Relaxed surfaces of SrV4O10 (P-1)

Miller indices refer to the conventional cell with roughly a = 6.1 Å, b = 7.3 Å, c = 9.0 Å, alpha = 89.9°, beta = 87.9°, gamma = 72.6°. A slab's termination, or an adsorbate's site, needn't be the most stable one. Unless it was free, the lattice is the bulk crystal's, which may come from another functional.

A (001) slab with H added as an adsorbate (1 H, 20 O, 2 Sr and 8 V atoms, net moment 5 μB), relaxed in r2SCAN+U with the first 10 atoms held:
31
Lattice="6.1552 0 0 2.1936 7.0042 0 0 0 22.7241" pbc="T T F"
O 5.517 0.235 6.517
O 6.531 3.774 6.458
O 5.034 6.136 6.588
O 3.019 4.902 6.654
O 1.91 1.328 6.807
O 3.957 2.678 6.784
V 4.989 4.29 7.035
V 3.763 0.748 7.128
V 2.104 3.262 7.116
V 3.097 6.719 7.062
O 5.192 4.384 8.631
O 1.9 3.376 8.739
O 2.942 6.695 8.703
O 3.875 0.553 8.755
Sr 7.122 5.495 9.941
Sr 1.952 1.31 10.288
O 3.709 2.597 11.522
O 7.175 3.48 11.548
O 5.321 6.317 11.498
O 0.052 0.124 11.626
V 3.989 2.67 13.114
V 7.024 3.658 13.167
V 5.293 6.095 13.157
V 6.014 0.097 13.256
O 5.151 4.046 13.375
O 4.215 0.941 13.575
O 7.12 5.533 13.612
O 2.603 3.278 13.862
O 3.749 6.514 13.934
O 6.667 1.862 13.961
H 1.352 1.608 14.371

A (001) slab with H added as an adsorbate (1 H, 20 O, 2 Sr and 8 V atoms, net moment 5 μB), relaxed in r2SCAN+U with the first 10 atoms held:
31
Lattice="6.1552 0 0 2.1936 7.0042 0 0 0 22.7241" pbc="T T F"
O 5.517 0.235 6.517
O 6.531 3.774 6.458
O 5.034 6.136 6.588
O 3.019 4.902 6.654
O 1.91 1.328 6.807
O 3.957 2.678 6.784
V 4.989 4.29 7.035
V 3.763 0.748 7.128
V 2.104 3.262 7.116
V 3.097 6.719 7.062
O 5.19 4.383 8.632
O 1.909 3.379 8.74
O 2.942 6.694 8.704
O 3.869 0.557 8.754
Sr 7.128 5.494 9.939
Sr 1.918 1.327 10.299
O 7.21 3.456 11.513
O 5.28 6.352 11.477
O 6.152 0.084 11.606
O 3.902 2.321 11.59
V 6.988 3.566 13.139
V 5.234 6.024 13.097
V 5.982 0.065 13.245
V 4.116 2.614 13.156
O 5.071 4.162 13.298
O 6.017 1.986 13.637
O 7.1 5.461 13.564
O 2.561 3.095 13.778
O 3.932 0.736 13.863
O 3.661 6.562 13.889
H 3.592 0.797 14.766

A (001) slab with H added as an adsorbate (1 H, 20 O, 2 Sr and 8 V atoms, net moment 5 μB), relaxed in r2SCAN+U with the first 10 atoms held:
31
Lattice="6.1552 0 0 2.1936 7.0042 0 0 0 22.7241" pbc="T T F"
O 5.517 0.235 6.517
O 6.531 3.774 6.458
O 5.034 6.136 6.588
O 3.019 4.902 6.654
O 1.91 1.328 6.807
O 3.957 2.678 6.784
V 4.989 4.29 7.035
V 3.763 0.748 7.128
V 2.104 3.262 7.116
V 3.097 6.719 7.062
O 5.182 4.377 8.634
O 1.914 3.39 8.742
O 2.947 6.697 8.697
O 3.868 0.549 8.757
Sr 7.104 5.438 9.948
Sr 1.952 1.388 10.293
O 7.059 3.435 11.526
O 2.357 6.994 11.483
O 5.225 6.296 11.561
O 3.786 2.389 11.737
V 8.298 6.985 13.117
V 6.984 3.522 13.202
V 5.285 6.006 13.174
V 4.05 2.535 13.318
O 7.16 5.623 13.401
O 5.908 1.71 13.551
O 5.162 4.136 13.621
O 3.533 6.385 13.833
O 2.348 3.128 14.021
O 3.462 0.751 14.085
H 2.622 0.997 14.496

A (001) slab with H added as an adsorbate (1 H, 20 O, 2 Sr and 8 V atoms, net moment 5 μB), relaxed in r2SCAN+U with the first 10 atoms held:
31
Lattice="6.1552 0 0 2.1936 7.0042 0 0 0 22.7241" pbc="T T F"
O 5.517 0.235 6.517
O 6.531 3.774 6.458
O 5.034 6.136 6.588
O 3.019 4.902 6.654
O 1.91 1.328 6.807
O 3.957 2.678 6.784
V 4.989 4.29 7.035
V 3.763 0.748 7.128
V 2.104 3.262 7.116
V 3.097 6.719 7.062
O 5.185 4.379 8.632
O 1.911 3.382 8.741
O 2.95 6.696 8.702
O 3.864 0.552 8.755
Sr 7.117 5.478 9.928
Sr 1.932 1.348 10.301
O 6.109 0.139 11.539
O 7.125 3.437 11.506
O 5.188 6.273 11.457
O 3.863 2.483 11.595
V 6.927 3.566 13.132
V 5.326 6.068 13.084
V 5.838 0.164 13.163
V 4.064 2.581 13.19
O 5.039 4.181 13.425
O 7.128 5.462 13.475
O 4.011 0.706 13.614
O 5.997 2 13.679
O 2.501 3.017 13.794
O 3.673 6.796 13.95
H 1.761 0.648 14.31

A (001) slab with H added as an adsorbate (1 H, 20 O, 2 Sr and 8 V atoms, net moment 5 μB), relaxed in r2SCAN+U with the first 10 atoms held:
31
Lattice="6.1552 0 0 2.1936 7.0042 0 0 0 22.7241" pbc="T T F"
O 5.517 0.235 6.517
O 6.531 3.774 6.458
O 5.034 6.136 6.588
O 3.019 4.902 6.654
O 1.91 1.328 6.807
O 3.957 2.678 6.784
V 4.989 4.29 7.035
V 3.763 0.748 7.128
V 2.104 3.262 7.116
V 3.097 6.719 7.062
O 5.184 4.38 8.632
O 1.913 3.382 8.741
O 2.951 6.698 8.702
O 3.865 0.549 8.756
Sr 7.111 5.48 9.924
Sr 1.958 1.346 10.31
O 6.131 0.093 11.548
O 7.16 3.455 11.49
O 5.224 6.293 11.511
O 3.855 2.406 11.619
V 6.92 3.585 13.111
V 5.324 6.085 13.14
V 5.973 0.068 13.186
V 4.187 2.474 13.195
O 7.209 5.474 13.432
O 5.121 4.192 13.498
O 6.051 1.918 13.557
O 4.065 0.625 13.762
O 3.573 6.628 13.76
O 2.395 2.878 14.024
H 2.119 2.026 14.393

A (001) slab (20 O, 2 Sr and 8 V atoms, net moment 4 μB), relaxed in r2SCAN+U with the first 10 atoms held:
30
Lattice="6.1552 0 0 2.1936 7.0042 0 0 0 22.7241" pbc="T T F"
O 5.517 0.235 6.517
O 6.531 3.774 6.458
O 5.034 6.136 6.588
O 3.019 4.902 6.654
O 1.91 1.328 6.807
O 3.957 2.678 6.784
V 4.989 4.29 7.035
V 3.763 0.748 7.128
V 2.104 3.262 7.116
V 3.097 6.719 7.062
O 5.185 4.379 8.632
O 1.912 3.382 8.741
O 2.95 6.697 8.702
O 3.864 0.55 8.756
Sr 7.113 5.479 9.93
Sr 1.945 1.347 10.304
O 6.108 0.127 11.532
O 7.15 3.444 11.493
O 5.195 6.277 11.478
O 3.874 2.444 11.599
V 6.955 3.563 13.118
V 5.295 6.078 13.106
V 5.961 0.105 13.173
V 4.072 2.534 13.196
O 5.102 4.146 13.448
O 7.149 5.497 13.428
O 4.026 0.689 13.647
O 6.039 1.923 13.58
O 3.54 6.59 13.719
O 2.53 3.049 13.775
